Relaxed structures: CdS0.375Se0.5625Te0.0625/Zn0.625Cd0.375Se0.375Te0.625 on ZnTe(001)

Each layer is strained to the substrate's lattice, and an alloy is one quasirandom cell.

Bulk Zn0.625Cd0.375Se0.375Te0.625, strained in its (001) plane (6 Cd, 6 Se, 10 Te and 10 Zn atoms), relaxed in r2SCAN+rVV10:
32
Lattice="8.6083 0 0 0 8.6083 0 0 0 12.1786" pbc="T T T"
Cd 4.309 4.262 0.687
Cd 8.604 4.389 0.748
Cd 4.192 0.033 0.83
Zn 0.105 8.583 0.898
Se 2.037 0.021 2.413
Te 6.553 0.017 2.385
Te 2.161 4.281 2.49
Te 6.451 4.266 2.503
Zn 2.106 6.58 3.792
Zn 2.031 2.029 3.911
Zn 6.492 6.483 3.89
Zn 6.598 2.102 4.018
Te 4.283 2.021 5.331
Te 4.273 6.586 5.266
Se 0.045 2.111 5.447
Te 0.029 6.461 5.388
Zn 0.089 4.217 6.815
Zn 0.023 0.043 6.868
Cd 4.201 4.334 6.872
Zn 4.303 8.575 6.941
Se 2.15 8.532 8.21
Se 6.474 8.54 8.191
Se 2.012 4.392 8.347
Te 6.569 4.364 8.358
Cd 2.191 2.117 9.724
Zn 2.099 6.512 9.652
Zn 6.507 6.62 9.732
Cd 6.408 1.994 9.852
Te 4.28 6.502 11.163
Te 0.03 6.634 11.293
Se 4.261 2.103 11.36
Te 0.042 2.029 11.485

A superlattice of the two layers (33 Cd, 9 S, 21 Se, 18 Te and 15 Zn atoms), relaxed in r2SCAN:
96
Lattice="8.6083 0 0 0 8.6083 0 0 0 36.2113" pbc="T T T"
Cd 0.067 4.198 0.707
Cd 4.226 4.247 0.72
Cd 8.606 0.081 0.804
Cd 4.302 0.051 0.864
S 2.143 0.045 2.217
S 6.461 0.053 2.214
S 2.15 4.247 2.196
Se 6.447 4.251 2.174
Cd 2.218 6.444 3.513
Cd 6.368 6.507 3.577
Cd 6.443 2.102 3.735
Cd 2.165 2.152 3.668
Se 0.021 2.125 5.213
Se 4.282 2.13 5.248
Te 0.012 6.47 5.188
Se 4.274 6.478 5.188
Cd 4.302 4.321 6.729
Cd 0.001 4.218 6.795
Cd 4.238 8.592 6.802
Cd 0.067 0.073 6.861
S 2.161 0.007 8.3
Se 6.45 0.006 8.287
Se 2.163 4.297 8.296
Se 6.447 4.295 8.291
Cd 2.1 6.514 9.745
Cd 2.106 2.094 9.76
Cd 6.521 2.15 9.826
Cd 6.523 6.455 9.81
S 0.029 2.137 11.242
Se 4.292 2.147 11.232
S 0.027 6.467 11.235
Se 4.291 6.459 11.239
Cd 0.064 4.307 12.612
Cd 4.31 0.009 12.748
Cd 4.258 4.292 12.743
Cd 0.01 8.6 12.652
S 2.138 0.006 14.073
S 6.485 0.011 14.07
S 2.123 4.282 14.127
Se 6.502 4.283 14.15
Cd 2.117 2.123 15.507
Cd 2.21 6.464 15.45
Cd 6.404 6.543 15.537
Cd 6.512 2.05 15.599
Se 4.285 2.113 17.021
Se 4.278 6.489 17.099
Se 0.045 2.007 17.151
Te 0.037 6.585 17.182
Cd 4.305 4.267 18.547
Cd 0.003 4.201 18.604
Cd 4.208 0.039 18.672
Zn 0.097 0.107 18.702
Se 2.031 0.073 20.22
Te 6.566 0.063 20.212
Te 2.161 4.268 20.338
Te 6.452 4.252 20.343
Zn 2.093 6.607 21.576
Zn 6.512 6.499 21.678
Zn 2.037 2.034 21.758
Zn 6.576 2.108 21.87
Te 4.276 6.606 23.038
Te 4.273 2.031 23.177
Te 0.034 6.471 23.192
Se 0.038 2.113 23.268
Zn 0.09 4.224 24.617
Zn 0.02 0.044 24.677
Cd 4.202 4.369 24.67
Zn 4.297 8.568 24.747
Se 2.144 8.531 26.006
Se 6.47 8.545 25.987
Se 2.012 4.396 26.141
Te 6.572 4.37 26.15
Zn 2.096 6.513 27.439
Cd 2.18 2.118 27.512
Zn 6.509 6.625 27.511
Cd 6.409 2.001 27.646
Te 4.279 6.508 28.923
Se 4.254 2.105 29.135
Te 0.029 6.649 29.063
Te 0.04 2.025 29.284
Cd 4.296 4.275 30.62
Cd 8.603 4.408 30.685
Cd 4.186 0.028 30.768
Zn 0.106 8.572 30.869
Te 6.533 8.59 32.328
Se 2.052 0 32.37
Te 2.155 4.307 32.419
Te 6.442 4.283 32.415
Zn 2.026 2.04 33.809
Zn 2.147 6.571 33.776
Zn 6.58 2.103 33.89
Zn 6.449 6.46 33.854
Te 4.28 2.087 35.198
Se 0.022 2.104 35.268
Te 0.017 6.479 35.313
Te 4.275 6.507 35.307
